Relaxed point defects in BaRa2Te3 (P-3m1)

Each is one defect in a periodic cell, named by the atoms that it adds and removes. Nearby atoms may have rearranged, and its site needn't be the most stable one. Unless it was free, the lattice is the bulk crystal's, which may come from another functional.

Ra in place of one Te atom (Ba8Ra17Te23, charge -4), relaxed in r2SCAN:
48
Lattice="-5.089 -8.8144 0 -10.178 0 0 0 0 -24.9408" pbc="T T T"
Ba -0.005 -0.004 -24.9
Te -10.195 -5.89 -23.152
Te -5.091 -5.847 -23.017
Te -7.609 -1.486 -23.014
Te -2.565 -1.482 -23.001
Ra -12.581 -7.264 -20.968
Ra -7.777 -7.23 -21.004
Ra -10.149 -3.129 -21.012
Ra -5.077 -2.933 -20.769
Ra -0.104 -0.072 -18.832
Te -10.141 -8.805 -18.734
Te -12.7 -4.38 -18.734
Te -7.621 -4.396 -18.718
Ra -10.165 -5.869 -16.673
Ra -5.07 -5.763 -16.513
Ra -7.533 -1.513 -16.507
Ra -2.695 -1.558 -16.444
Te -12.679 -7.317 -14.425
Te -7.657 -7.333 -14.427
Te -10.173 -2.964 -14.426
Te -5.108 -2.947 -14.354
Ba -15.256 -8.81 -12.548
Ba -10.181 -8.785 -12.461
Ba -12.701 -4.422 -12.459
Ba -7.667 -4.427 -12.466
Te -10.178 -5.877 -10.402
Te -5.087 -5.885 -10.426
Te -7.644 -1.465 -10.424
Te -2.532 -1.461 -10.434
Ra -12.727 -7.349 -8.361
Ra -7.63 -7.347 -8.357
Ra -10.177 -2.938 -8.355
Ra -5.09 -2.941 -8.373
Te 0.001 0 -6.272
Te -10.178 -8.813 -6.24
Te -12.719 -4.41 -6.239
Te -7.641 -4.412 -6.247
Ra -10.179 -5.878 -4.105
Ra -5.088 -5.888 -4.126
Ra -7.638 -1.463 -4.13
Ra -2.541 -1.466 -4.135
Te -12.738 -7.356 -2.063
Te -7.624 -7.356 -2.068
Te -10.18 -2.927 -2.071
Te -5.089 -2.94 -2.109
Ba -7.6 -4.389 -0.049
Ba -2.577 -4.387 -0.048
Ba -5.09 -0.045 -0.047

Ra in place of one Te atom (Ba8Ra17Te23, charge +3, atomic moments summing to 0.2 μB), relaxed in r2SCAN:
48
Lattice="-5.089 -8.8144 0 -10.178 0 0 0 0 -24.9408" pbc="T T T"
Ra -5.018 -4.146 -23.338
Te -10.249 -5.977 -22.976
Te -7.503 -1.831 -22.905
Te -2.622 -1.729 -22.92
Ra -7.694 -7.447 -20.681
Ra -10.193 -3.052 -20.736
Ra -12.688 -7.438 -20.632
Ra -5.128 -2.606 -20.003
Te -12.733 -4.474 -18.7
Te -7.638 -4.503 -18.696
Te -10.181 -0.065 -18.749
Te -10.186 -8.539 -18.454
Ra -5.097 -5.944 -16.475
Ra -7.708 -1.454 -16.395
Ra -2.49 -1.43 -16.394
Ra -10.192 -5.755 -16.337
Te -5.085 -2.95 -14.531
Te -12.724 -7.347 -14.434
Te -7.629 -7.329 -14.416
Te -10.184 -2.871 -14.365
Ba -5.092 -8.789 -12.381
Ba -7.618 -4.397 -12.417
Ba -2.561 -4.405 -12.422
Ba -5.091 -0.017 -12.425
Te -10.172 -5.887 -10.474
Te -5.083 -5.864 -10.468
Te -7.635 -1.483 -10.445
Te -2.545 -1.489 -10.448
Ra -12.728 -7.348 -8.445
Ra -7.601 -7.349 -8.448
Ra -10.175 -2.973 -8.409
Ra -5.084 -2.971 -8.424
Te -10.161 -0.054 -6.251
Te -5.079 -0.015 -6.341
Te -7.608 -4.455 -6.219
Te -2.58 -4.462 -6.217
Ra -10.167 -5.97 -4.377
Ra -7.545 -1.47 -4.352
Ra -2.573 -1.467 -4.365
Ra -5.09 -5.983 -4.221
Te -10.144 -2.817 -2.331
Te -12.75 -7.488 -1.986
Te -7.653 -7.499 -2.021
Te -5.098 -3.249 -1.728
Ba -12.248 -4.493 -0.507
Ba -8.079 -4.536 -0.415
Ba -10.189 -0.154 -0.104
Ba -5.101 -0.069 -0.045

Ra in place of one Te atom (Ba8Ra17Te23, charge +1, atomic moments summing to 0.3 μB), relaxed in r2SCAN:
48
Lattice="-5.089 -8.8144 0 -10.178 0 0 0 0 -24.9408" pbc="T T T"
Ba -5.097 -0.094 -24.937
Ra -4.946 -4.434 -23.351
Te -10.34 -5.976 -22.96
Te -7.521 -1.746 -22.928
Te -2.634 -1.725 -22.918
Ra -7.633 -7.359 -20.795
Ra -10.19 -3.054 -20.81
Ra -12.723 -7.444 -20.707
Ra -5.156 -2.636 -20.188
Te -2.561 -4.437 -18.672
Te -10.194 -0.072 -18.72
Te -7.659 -4.452 -18.618
Te -10.156 -8.583 -18.513
Ra -5.099 -5.927 -16.526
Ra -7.666 -1.456 -16.469
Ra -2.517 -1.442 -16.475
Ra -10.199 -5.78 -16.419
Te -5.082 -2.954 -14.487
Te -12.731 -7.35 -14.423
Te -7.636 -7.339 -14.417
Te -10.181 -2.882 -14.394
Ba -5.095 -8.801 -12.404
Ba -7.63 -4.403 -12.432
Ba -2.547 -4.409 -12.434
Ba -5.093 -0.02 -12.43
Te -10.174 -5.892 -10.458
Te -5.084 -5.867 -10.467
Te -7.643 -1.49 -10.435
Te -2.541 -1.496 -10.441
Ra -12.735 -7.356 -8.392
Ra -7.601 -7.359 -8.394
Ra -10.174 -2.978 -8.357
Ra -5.091 -2.962 -8.388
Te -5.073 -0.006 -6.337
Te -7.598 -4.47 -6.24
Te -2.579 -4.457 -6.214
Te -10.167 -0.062 -6.242
Ra -10.17 -5.953 -4.269
Ra -7.516 -1.496 -4.263
Ra -2.6 -1.484 -4.246
Ra -5.101 -5.995 -4.12
Te -10.117 -2.803 -2.301
Te -12.673 -7.49 -2.072
Te -7.701 -7.466 -2.037
Te -5.102 -3.127 -1.852
Ba -12.277 -4.471 -0.488
Ba -8.035 -4.512 -0.289
Ba -10.178 -0.072 -0.034

Ra in place of one Te atom (Ba8Ra17Te23, charge -1, atomic moments summing to 0.7 μB), relaxed in r2SCAN:
48
Lattice="-5.089 -8.8144 0 -10.178 0 0 0 0 -24.9408" pbc="T T T"
Ba -10.129 -8.788 -24.894
Ra -5.642 -6.216 -23.818
Te -9.977 -5.849 -22.907
Te -7.55 -1.422 -22.852
Te -2.409 -1.294 -22.914
Ra -12.689 -7.301 -20.791
Ra -10.115 -2.904 -20.82
Ra -5.032 -2.932 -20.795
Ra -7.739 -7.4 -20.512
Te -12.674 -4.381 -18.664
Te -7.633 -4.382 -18.614
Te -10.154 -0.015 -18.616
Te -5.151 -0.037 -18.612
Ra -5.066 -5.864 -16.557
Ra -10.182 -5.875 -16.508
Ra -7.647 -1.481 -16.498
Ra -2.546 -1.475 -16.508
Te -12.724 -7.346 -14.426
Te -7.629 -7.344 -14.446
Te -10.188 -2.945 -14.419
Te -5.087 -2.945 -14.428
Ba -7.638 -4.408 -12.43
Ba -2.546 -4.409 -12.43
Ba -10.18 -0.006 -12.429
Ba -5.091 -0.004 -12.431
Te -5.093 -5.88 -10.47
Te -10.178 -5.874 -10.429
Te -7.644 -1.477 -10.433
Te -2.54 -1.474 -10.426
Ra -12.75 -7.334 -8.341
Ra -7.608 -7.334 -8.347
Ra -5.091 -2.971 -8.341
Ra -10.175 -2.939 -8.29
Te -5.097 -0.007 -6.336
Te -5.094 -8.791 -6.216
Te -7.615 -4.429 -6.216
Te -2.556 -4.417 -6.23
Ra -10.171 -5.987 -4.18
Ra -7.585 -1.445 -4.178
Ra -2.629 -1.416 -4.181
Ra -5.073 -5.868 -4.075
Te -10.288 -3.012 -2.411
Te -5.076 -2.938 -1.953
Te -12.72 -7.332 -1.946
Te -7.551 -7.306 -1.903
Ba -7.973 -3.986 -0.235
Ba -9.973 -0.524 -0.249
Ba -12.493 -4.274 -0.056

Ra in place of one Te atom (Ba8Ra17Te23, charge -3, atomic moments summing to 0.2 μB), relaxed in r2SCAN:
48
Lattice="-5.089 -8.8144 0 -10.178 0 0 0 0 -24.9408" pbc="T T T"
Ba -0.005 -0.004 -24.918
Te -10.184 -5.886 -23.125
Te -5.095 -5.844 -23.019
Te -7.611 -1.491 -23.015
Te -2.566 -1.484 -23.005
Ra -12.592 -7.267 -20.964
Ra -7.774 -7.273 -20.991
Ra -10.184 -3.107 -21
Ra -5.078 -2.934 -20.793
Ra -0.042 -0.031 -18.763
Te -10.162 -8.805 -18.735
Te -12.705 -4.399 -18.733
Te -7.633 -4.404 -18.734
Ra -10.176 -5.876 -16.664
Ra -5.079 -5.74 -16.492
Ra -2.69 -1.551 -16.466
Ra -7.518 -1.53 -16.486
Te -12.683 -7.322 -14.427
Te -7.655 -7.328 -14.436
Te -10.173 -2.969 -14.432
Te -5.099 -2.943 -14.343
Ba -15.261 -8.812 -12.529
Ba -7.663 -4.425 -12.453
Ba -10.168 -8.78 -12.445
Ba -12.691 -4.415 -12.445
Te -10.178 -5.876 -10.402
Te -5.086 -5.892 -10.437
Te -7.645 -1.461 -10.436
Te -2.526 -1.459 -10.425
Ra -7.624 -7.359 -8.363
Ra -12.727 -7.348 -8.357
Ra -10.186 -2.924 -8.361
Ra -5.085 -2.936 -8.394
Te -0.002 -0.004 -6.251
Te -12.716 -4.409 -6.248
Te -7.637 -4.41 -6.24
Te -5.089 -0.002 -6.242
Ra -2.543 -1.468 -4.151
Ra -10.183 -5.881 -4.126
Ra -5.091 -5.886 -4.147
Ra -7.641 -1.467 -4.149
Te -12.734 -7.353 -2.063
Te -7.624 -7.357 -2.072
Te -10.182 -2.924 -2.073
Te -5.088 -2.939 -2.11
Ba -7.603 -4.391 -0.064
Ba -2.581 -4.4 -0.059
Ba -5.099 -0.042 -0.059

Ba in place of one Te atom (Ba9Ra16Te23, charge +2, atomic moments summing to 0.5 μB), loosely relaxed in r2SCAN:
48
Lattice="-5.089 -8.8144 0 -10.178 0 0 0 0 -24.9408" pbc="T T T"
Ba -4.996 -3.936 -23.492
Te -7.531 -1.714 -22.959
Te -10.276 -5.969 -22.944
Te -2.596 -1.653 -22.916
Ra -12.727 -7.399 -20.685
Ra -7.66 -7.342 -20.715
Ra -10.167 -3.025 -20.741
Ra -5.171 -2.7 -20.154
Te -10.191 -0.053 -18.751
Te -12.735 -4.449 -18.676
Te -7.708 -4.447 -18.595
Te -10.198 -8.602 -18.55
Ra -5.105 -5.928 -16.483
Ra -10.211 -5.806 -16.385
Ra -7.698 -1.465 -16.428
Ra -2.512 -1.447 -16.443
Te -5.085 -2.952 -14.501
Te -12.74 -7.361 -14.419
Te -7.638 -7.349 -14.419
Te -10.194 -2.902 -14.39
Ba -7.627 -4.416 -12.42
Ba -2.556 -4.422 -12.418
Ba -5.092 -0.03 -12.421
Ba -0.009 -0.004 -12.391
Te -10.171 -5.907 -10.458
Te -5.082 -5.89 -10.462
Te -7.636 -1.503 -10.441
Te -2.541 -1.507 -10.441
Ra -12.726 -7.378 -8.404
Ra -7.605 -7.374 -8.416
Ra -10.177 -2.989 -8.38
Ra -5.081 -2.991 -8.395
Te -5.062 -0.057 -6.315
Te -12.745 -4.481 -6.221
Te -7.599 -4.479 -6.243
Te -10.164 -0.07 -6.229
Ra -10.154 -5.986 -4.321
Ra -7.538 -1.519 -4.289
Ra -2.563 -1.516 -4.286
Ra -5.087 -5.982 -4.179
Te -10.121 -2.881 -2.257
Te -12.687 -7.492 -2.068
Te -7.645 -7.5 -2.025
Te -5.117 -3.128 -1.837
Ba -12.311 -4.511 -0.433
Ba -8.015 -4.586 -0.29
Ba -10.134 -0.109 -0.091
Ba -5.094 -0.02 -0.048

Ba in place of one Te atom (Ba9Ra16Te23, charge +4), relaxed in r2SCAN:
48
Lattice="-5.089 -8.8144 0 -10.178 0 0 0 0 -24.9408" pbc="T T T"
Te -10.113 -5.889 -23.302
Te -2.657 -1.387 -22.956
Te -5.212 -5.841 -22.932
Te -7.892 -1.338 -22.531
Ra -12.574 -6.903 -21.297
Ra -10.514 -3.268 -21.256
Ra -7.842 -7.227 -21.084
Ra -5.061 -2.964 -20.932
Ba -8.28 -1.065 -19.235
Te -10.368 -8.783 -18.708
Te -2.63 -4.395 -18.725
Te -7.774 -4.22 -18.695
Ra -10.268 -5.834 -16.5
Ra -5.115 -5.669 -16.315
Ra -2.775 -1.563 -16.331
Ra -7.464 -1.602 -15.699
Te -7.65 -7.342 -14.598
Te -12.791 -7.268 -14.471
Te -10.31 -2.924 -14.467
Te -4.954 -3.03 -14.132
Ba -5.176 -8.781 -12.306
Ba -10.134 -8.737 -12.214
Ba -12.675 -4.454 -12.153
Ba -7.7 -4.501 -12.217
Te -7.644 -1.463 -10.554
Te -5.12 -5.888 -10.406
Te -2.545 -1.45 -10.394
Te -10.165 -5.89 -10.33
Ra -12.752 -7.365 -8.29
Ra -10.17 -2.912 -8.285
Ra -5.124 -2.925 -8.305
Ra -7.634 -7.348 -8.234
Te -2.56 -4.397 -6.262
Te -10.21 -8.809 -6.222
Te -5.09 -8.811 -6.237
Te -7.652 -4.388 -6.213
Ra -10.209 -5.854 -4.211
Ra -5.091 -5.874 -4.24
Ra -2.536 -1.45 -4.241
Ra -7.667 -1.444 -4.212
Te -5.115 -2.912 -2.101
Te -12.782 -7.353 -1.995
Te -7.658 -7.319 -2.047
Te -10.198 -2.889 -2
Ba -7.595 -4.371 -0.289
Ba -2.614 -4.351 -0.317
Ba -5.071 -0.012 -0.3
Ba -5.153 -8.772 -0.152

Ba in place of one Te atom (Ba9Ra16Te23, charge -2), relaxed in r2SCAN:
48
Lattice="-5.089 -8.8144 0 -10.178 0 0 0 0 -24.9408" pbc="T T T"
Ba -5.08 0.001 -24.892
Ba -5.551 -6.085 -24.21
Te -10.006 -5.844 -22.94
Te -2.447 -1.388 -22.924
Te -7.563 -1.419 -22.844
Ra -12.732 -7.278 -20.87
Ra -5.054 -2.982 -20.859
Ra -10.121 -2.918 -20.852
Ra -7.651 -7.374 -20.664
Te -12.681 -4.384 -18.673
Te -7.634 -4.403 -18.627
Te -10.156 -0.014 -18.637
Te -5.086 -0.001 -18.646
Ra -10.175 -5.867 -16.576
Ra -5.059 -5.868 -16.596
Ra -7.629 -1.475 -16.56
Ra -2.527 -1.471 -16.579
Te -7.626 -7.344 -14.451
Te -12.715 -7.347 -14.425
Te -10.184 -2.944 -14.434
Te -5.079 -2.939 -14.426
Ba -10.173 -8.813 -12.424
Ba -12.716 -4.406 -12.418
Ba -7.641 -4.411 -12.44
Ba -0.007 -0.008 -12.44
Te -5.103 -5.885 -10.45
Te -10.178 -5.87 -10.421
Te -7.641 -1.473 -10.432
Te -2.539 -1.472 -10.424
Ra -12.751 -7.339 -8.332
Ra -7.629 -7.342 -8.316
Ra -5.098 -2.961 -8.334
Ra -10.18 -2.937 -8.282
Te -5.12 -0.015 -6.298
Te -5.103 -8.792 -6.209
Te -7.62 -4.427 -6.212
Te -2.554 -4.408 -6.237
Ra -10.176 -5.971 -4.124
Ra -5.088 -5.875 -4.07
Ra -7.589 -1.442 -4.128
Ra -2.639 -1.406 -4.123
Te -10.284 -2.977 -2.362
Te -12.749 -7.321 -1.939
Te -7.577 -7.3 -1.898
Te -5.08 -2.98 -1.931
Ba -7.989 -3.973 -0.197
Ba -10.004 -0.479 -0.167
Ba -12.449 -4.262 -0.08

Ba in place of one Te atom (Ba9Ra16Te23, charge -4), loosely relaxed in r2SCAN:
48
Lattice="-5.089 -8.8144 0 -10.178 0 0 0 0 -24.9408" pbc="T T T"
Ba -0.003 -0.002 -24.888
Te -10.202 -5.896 -23.12
Te -5.091 -5.841 -23.017
Te -7.605 -1.489 -23.014
Te -2.564 -1.482 -23
Ra -7.755 -7.236 -20.995
Ra -10.145 -3.112 -21.004
Ra -12.609 -7.278 -20.936
Ra -5.074 -2.932 -20.765
Ba -0.18 -0.123 -18.93
Te -10.113 -8.802 -18.727
Te -12.685 -4.358 -18.73
Te -7.619 -4.392 -18.714
Ra -10.157 -5.863 -16.673
Ra -5.061 -5.806 -16.555
Ra -7.567 -1.485 -16.545
Ra -2.664 -1.541 -16.464
Te -12.672 -7.317 -14.409
Te -7.653 -7.329 -14.417
Te -10.172 -2.965 -14.415
Te -5.105 -2.944 -14.394
Ba -15.255 -8.81 -12.541
Ba -10.174 -8.794 -12.462
Ba -12.706 -4.415 -12.464
Ba -7.655 -4.42 -12.475
Te -10.176 -5.875 -10.405
Te -5.087 -5.881 -10.419
Te -7.643 -1.465 -10.419
Te -2.533 -1.467 -10.425
Ra -12.724 -7.348 -8.357
Ra -7.63 -7.346 -8.35
Ra -10.186 -2.933 -8.355
Ra -5.088 -2.938 -8.366
Te -10.177 -0.001 -6.27
Te -10.175 -8.81 -6.23
Te -12.722 -4.413 -6.237
Te -7.645 -4.414 -6.239
Ra -10.182 -5.879 -4.098
Ra -5.087 -5.888 -4.119
Ra -7.638 -1.462 -4.123
Ra -2.542 -1.466 -4.131
Te -12.738 -7.357 -2.057
Te -7.625 -7.356 -2.064
Te -10.18 -2.927 -2.067
Te -5.088 -2.94 -2.107
Ba -7.606 -4.393 -0.038
Ba -2.573 -4.391 -0.037
Ba -5.091 -0.041 -0.036

Ba in place of one Te atom (Ba9Ra16Te23, charge +3, atomic moments summing to 0.2 μB), relaxed in r2SCAN:
48
Lattice="-5.089 -8.8144 0 -10.178 0 0 0 0 -24.9408" pbc="T T T"
Ba -5.033 -3.896 -23.429
Te -10.224 -5.966 -22.962
Te -7.525 -1.775 -22.909
Te -2.612 -1.699 -22.91
Ra -7.688 -7.416 -20.676
Ra -10.196 -3.043 -20.721
Ra -12.702 -7.397 -20.648
Ra -5.138 -2.655 -20.015
Te -10.179 -0.054 -18.758
Te -12.723 -4.457 -18.671
Te -7.664 -4.491 -18.668
Te -10.193 -8.561 -18.487
Ra -5.101 -5.946 -16.459
Ra -7.712 -1.457 -16.392
Ra -2.493 -1.434 -16.393
Ra -10.199 -5.783 -16.335
Te -5.087 -2.951 -14.527
Te -12.732 -7.356 -14.422
Te -7.632 -7.338 -14.409
Te -10.187 -2.887 -14.369
Ba -5.095 -8.806 -12.38
Ba -7.62 -4.407 -12.416
Ba -2.564 -4.414 -12.421
Ba -5.093 -0.03 -12.424
Te -10.173 -5.899 -10.476
Te -5.085 -5.88 -10.467
Te -7.635 -1.496 -10.444
Te -2.546 -1.5 -10.448
Ra -12.724 -7.364 -8.447
Ra -7.606 -7.364 -8.449
Ra -10.173 -2.988 -8.415
Ra -5.083 -2.986 -8.428
Te -5.074 -0.04 -6.325
Te -12.753 -4.477 -6.222
Te -7.603 -4.469 -6.224
Te -10.162 -0.067 -6.241
Ra -10.163 -5.98 -4.378
Ra -2.563 -1.494 -4.353
Ra -7.552 -1.495 -4.346
Ra -5.084 -5.988 -4.232
Te -10.141 -2.855 -2.288
Te -12.738 -7.493 -2.012
Te -7.644 -7.503 -2.039
Te -5.091 -3.232 -1.755
Ba -12.267 -4.529 -0.466
Ba -8.048 -4.568 -0.386
Ba -10.175 -0.139 -0.113
Ba -5.095 -0.015 -0.067

Ba in place of one Te atom (Ba9Ra16Te23, charge +1, atomic moments summing to 0.3 μB), relaxed in r2SCAN:
48
Lattice="-5.089 -8.8144 0 -10.178 0 0 0 0 -24.9408" pbc="T T T"
Ba -5.072 -4.014 -23.505
Te -10.249 -6.005 -22.944
Te -7.576 -1.656 -22.938
Te -2.597 -1.673 -22.903
Ra -7.576 -7.312 -20.811
Ra -10.171 -3.045 -20.77
Ra -12.75 -7.353 -20.746
Ra -5.128 -2.728 -20.215
Te -10.185 -0.06 -18.739
Te -10.167 -8.612 -18.594
Te -12.707 -4.417 -18.607
Te -7.665 -4.448 -18.588
Ra -5.091 -5.933 -16.507
Ra -7.661 -1.447 -16.479
Ra -2.514 -1.431 -16.486
Ra -10.183 -5.832 -16.424
Te -5.081 -2.952 -14.482
Te -12.729 -7.358 -14.408
Te -7.634 -7.347 -14.407
Te -10.179 -2.903 -14.405
Ba -12.724 -4.417 -12.432
Ba -7.629 -4.413 -12.433
Ba -5.089 -0.03 -12.424
Ba -0.005 -0.008 -12.408
Te -5.084 -5.89 -10.461
Te -10.174 -5.905 -10.445
Te -7.64 -1.505 -10.434
Te -2.539 -1.508 -10.434
Ra -12.746 -7.386 -8.376
Ra -7.596 -7.386 -8.382
Ra -5.081 -2.991 -8.376
Ra -10.18 -2.99 -8.343
Te -5.08 -0.047 -6.31
Te -12.756 -4.481 -6.242
Te -7.609 -4.477 -6.245
Te -10.163 -0.078 -6.239
Ra -10.178 -5.967 -4.283
Ra -7.563 -1.525 -4.245
Ra -2.58 -1.531 -4.248
Ra -5.087 -5.994 -4.145
Te -10.153 -2.872 -2.211
Te -12.684 -7.491 -2.077
Te -7.697 -7.498 -2.08
Te -5.089 -3.103 -1.914
Ba -12.344 -4.536 -0.355
Ba -8.002 -4.604 -0.264
Ba -5.097 -0.052 -0.032
Ba -10.18 -0.015 -0.024

Ba in place of one Te atom (Ba9Ra16Te23, charge -1, atomic moments summing to 0.3 μB), relaxed in r2SCAN:
48
Lattice="-5.089 -8.8144 0 -10.178 0 0 0 0 -24.9408" pbc="T T T"
Ba -10.133 -8.801 -24.919
Ba -5.772 -6.175 -23.975
Te -9.943 -5.857 -22.938
Te -7.55 -1.406 -22.872
Te -2.44 -1.358 -22.921
Ra -12.743 -7.266 -20.867
Ra -5.04 -2.981 -20.859
Ra -10.104 -2.906 -20.838
Ra -7.667 -7.4 -20.588
Te -12.683 -4.383 -18.679
Te -5.117 -0.016 -18.655
Te -7.627 -4.391 -18.619
Te -10.133 -0.015 -18.617
Ra -10.171 -5.874 -16.56
Ra -5.057 -5.865 -16.577
Ra -2.536 -1.469 -16.555
Ra -7.62 -1.473 -16.538
Te -12.715 -7.341 -14.428
Te -7.625 -7.344 -14.449
Te -10.18 -2.942 -14.429
Te -5.076 -2.94 -14.431
Ba -7.639 -4.409 -12.454
Ba -10.181 -0.008 -12.452
Ba -10.171 -8.813 -12.433
Ba -12.713 -4.403 -12.434
Te -5.094 -5.881 -10.471
Te -10.175 -5.869 -10.428
Te -7.648 -1.479 -10.438
Te -2.537 -1.472 -10.427
Ra -12.756 -7.338 -8.351
Ra -5.097 -2.966 -8.354
Ra -7.611 -7.335 -8.336
Ra -10.177 -2.937 -8.275
Te -5.104 -0.003 -6.327
Te -5.099 -8.793 -6.221
Te -7.611 -4.43 -6.224
Te -2.563 -4.409 -6.239
Ra -10.178 -5.961 -4.169
Ra -7.588 -1.443 -4.17
Ra -2.647 -1.411 -4.168
Ra -5.065 -5.876 -4.073
Te -10.293 -2.967 -2.378
Te -12.706 -7.35 -1.959
Te -7.563 -7.283 -1.926
Te -5.078 -2.968 -1.917
Ba -7.992 -3.947 -0.211
Ba -9.992 -0.449 -0.179
Ba -12.489 -4.306 -0.044

Ba in place of one Te atom (Ba9Ra16Te23, charge -3, atomic moments summing to 0.3 μB), relaxed in r2SCAN:
48
Lattice="-5.089 -8.8144 0 -10.178 0 0 0 0 -24.9408" pbc="T T T"
Ba 0 -0.001 -24.907
Te -10.182 -5.885 -23.091
Te -5.093 -5.834 -23.023
Te -7.604 -1.494 -23.015
Te -2.565 -1.483 -23.007
Ra -7.745 -7.273 -20.977
Ra -10.171 -3.086 -20.983
Ra -12.62 -7.282 -20.931
Ra -5.078 -2.932 -20.797
Ba -0.111 -0.08 -18.781
Te -10.154 -8.804 -18.736
Te -12.7 -4.395 -18.742
Te -7.636 -4.398 -18.735
Ra -10.175 -5.874 -16.663
Ra -5.069 -5.8 -16.525
Ra -7.559 -1.486 -16.522
Ra -2.653 -1.525 -16.476
Te -12.675 -7.315 -14.416
Te -7.655 -7.33 -14.435
Te -10.175 -2.968 -14.43
Te -5.101 -2.944 -14.39
Ba -15.258 -8.809 -12.531
Ba -10.166 -8.789 -12.454
Ba -12.698 -4.407 -12.452
Ba -7.655 -4.418 -12.464
Te -10.178 -5.876 -10.408
Te -5.087 -5.89 -10.434
Te -7.642 -1.468 -10.435
Te -2.532 -1.46 -10.424
Ra -7.627 -7.355 -8.356
Ra -12.724 -7.348 -8.354
Ra -10.185 -2.928 -8.356
Ra -5.083 -2.938 -8.375
Te -0.001 -0.001 -6.253
Te -12.72 -4.411 -6.245
Te -7.631 -4.406 -6.239
Te -5.087 -0.004 -6.243
Ra -10.183 -5.882 -4.114
Ra -5.092 -5.887 -4.141
Ra -7.642 -1.467 -4.142
Ra -2.541 -1.469 -4.144
Te -12.736 -7.354 -2.061
Te -7.62 -7.358 -2.065
Te -10.18 -2.922 -2.067
Te -5.088 -2.938 -2.106
Ba -7.606 -4.393 -0.055
Ba -2.575 -4.402 -0.052
Ba -5.099 -0.035 -0.05
